Relaxed surfaces of BaPbTi2O6 (I4mm)

Miller indices refer to the conventional cell with roughly a = 5.6 Å, c = 8.3 Å. A slab's termination, or an adsorbate's site, needn't be the most stable one. Unless it was free, the lattice is the bulk crystal's, which may come from another functional.

A (100) slab (5 Ba, 30 O, 5 Pb and 10 Ti atoms), relaxed in r2SCAN:
50
Lattice="5.5496 0 0 0 8.4579 0 0 0 29.7338" pbc="T T F"
O 0.924 2.376 8.047
O 1.404 6.366 8.26
Pb 2.518 8.166 8.819
Ba 2.656 4.119 9.073
O 0.329 0.048 9.512
Ti 0.163 1.897 9.507
O 5.317 4.534 9.509
Ti 0.105 6.282 9.58
O 3.832 6.715 10.398
O 4.086 2.18 10.565
O 1.385 2.374 10.801
O 1.192 6.329 11.006
O 2.953 4.492 12.007
Ti 2.856 6.264 12.044
O 2.77 0.23 12.136
Ti 2.879 1.996 12.089
Pb 0.019 4.021 12.067
Ba 0.029 0.008 12.194
O 4.263 2.295 13.397
O 1.44 2.341 13.47
O 4.237 6.511 13.45
O 1.521 6.515 13.559
O 0.132 0.278 14.867
Ti 0.16 2.072 14.867
Ba 2.869 4.212 14.867
O 0.068 4.443 14.867
Ti 0.116 6.222 14.867
Pb 2.818 8.137 14.867
O 1.521 6.515 16.174
O 1.44 2.341 16.264
O 4.263 2.295 16.337
O 4.237 6.511 16.283
Ba 0.029 0.008 17.54
O 2.77 0.23 17.598
Ti 2.879 1.996 17.644
Pb 0.019 4.021 17.666
O 2.953 4.492 17.726
Ti 2.856 6.264 17.689
O 1.192 6.329 18.728
O 1.385 2.374 18.932
O 4.086 2.18 19.168
O 3.832 6.715 19.336
O 0.329 0.048 20.222
Ti 0.163 1.897 20.226
O 5.317 4.534 20.225
Ti 0.105 6.282 20.153
Ba 2.656 4.119 20.661
Pb 2.518 8.166 20.915
O 1.404 6.366 21.474
O 0.924 2.376 21.687

A (110) slab (3 Ba, 18 O, 3 Pb and 6 Ti atoms), relaxed in r2SCAN with the first 10 atoms held:
30
Lattice="5.7692 0 0 -0.4307 5.7531 0 0 0 25.6527" pbc="T T F"
Ba 5.742 0.025 11.824
O -0.053 2.783 11.824
Pb 2.429 3.1 11.824
O 2.559 5.598 11.824
O 1.253 4.19 13.744
Ti 2.805 0.074 13.786
O 1.503 1.282 13.786
O 4.353 1.314 13.828
Ti 5.474 2.95 13.786
O 4.172 4.158 13.786
O -0.166 2.639 7.943
Ba 2.576 2.963 7.894
O 2.695 5.721 7.943
Pb 5.437 0.308 8.026
Ti 2.798 0.073 9.807
O 1.495 1.31 9.8
Ti 5.475 2.958 9.807
O 1.245 4.198 9.828
O 4.144 4.164 9.8
O 4.388 1.281 9.857
O -0.094 2.78 15.788
Ba 2.674 2.872 15.799
O 2.559 5.639 15.788
Pb 5.602 0.155 16.048
Ti 2.777 0.025 17.605
Ti 5.521 2.982 17.605
O 1.492 1.222 17.677
O 4.345 1.321 17.732
O 4.232 4.174 17.677
O 1.271 4.174 17.841

A (110) slab (5 Ba, 30 O, 5 Pb and 10 Ti atoms), relaxed in r2SCAN with the first 20 atoms held:
50
Lattice="5.7692 0 0 -0.4307 5.7531 0 0 0 33.501" pbc="T T F"
O 1.253 4.19 13.744
Ti 2.805 0.074 13.786
O 1.503 1.282 13.786
O 4.353 1.314 13.828
Ti 5.474 2.95 13.786
O 4.172 4.158 13.786
Pb 5.529 0.223 15.748
O -0.11 2.721 15.748
Ba 2.642 2.902 15.748
O 2.617 5.66 15.748
Ti 2.805 0.074 17.71
O 1.503 1.282 17.71
O 4.353 1.314 17.668
Ti 5.474 2.95 17.71
O 4.172 4.158 17.71
O 1.253 4.19 17.753
Ba 5.742 0.025 19.673
O -0.053 2.783 19.673
Pb 2.429 3.1 19.673
O 2.559 5.598 19.673
Ba 2.572 2.967 7.904
Pb 5.434 0.311 8.042
O -0.177 2.644 7.95
O 2.689 5.732 7.95
Ti 2.791 0.075 9.811
O 1.483 1.305 9.806
Ti 5.472 2.964 9.811
O 1.246 4.197 9.826
O 4.147 4.177 9.806
O 4.38 1.289 9.875
Ba 5.739 0.028 11.842
O -0.033 2.806 11.83
O 2.538 5.576 11.83
Pb 2.412 3.115 11.857
Ti 2.816 0.088 21.599
O 1.515 1.281 21.62
Ti 5.461 2.938 21.599
O 4.174 4.147 21.62
O 1.267 4.178 21.578
O 4.329 1.336 21.684
O -0.095 2.778 23.616
Ba 2.67 2.876 23.627
O 2.561 5.641 23.616
Pb 5.613 0.145 23.906
Ti 2.779 0.025 25.428
Ti 5.521 2.98 25.428
O 1.49 1.222 25.507
O 4.231 4.176 25.507
O 4.347 1.319 25.564
O 1.268 4.177 25.665
